Relaxed crystal structures

NaLiS (Pnma), relaxed in r2SCAN:
{"group": "Pnma", "cell": {"a": 6.839, "b": 4.054, "c": 7.361}, "sites": [["Na", "4c", 0.014, 0.25, 0.1831], ["Li", "4c", 0.1429, 0.25, 0.5719], ["S", "4c", 0.2798, 0.25, 0.8937]]}

NaLiO (P4/nmm), relaxed in r2SCAN:
{"group": "P4/nmm", "origin": 2, "cell": {"a": 3.347, "c": 5.306}, "sites": [["Na", "2c", 0.25, 0.25, 0.3563], ["Li", "2a", 0.75, 0.25, 0], ["O", "2c", 0.25, 0.25, 0.8]]}

NaLiO (P63/mmc), relaxed in r2SCAN:
{"group": "P6_3/mmc", "cell": {"a": 3.297, "c": 6.579}, "sites": [["Na", "2a", 0, 0, 0], ["Li", "2c", "1/3", "2/3", 0.25], ["O", "2d", "1/3", "2/3", 0.75]]}
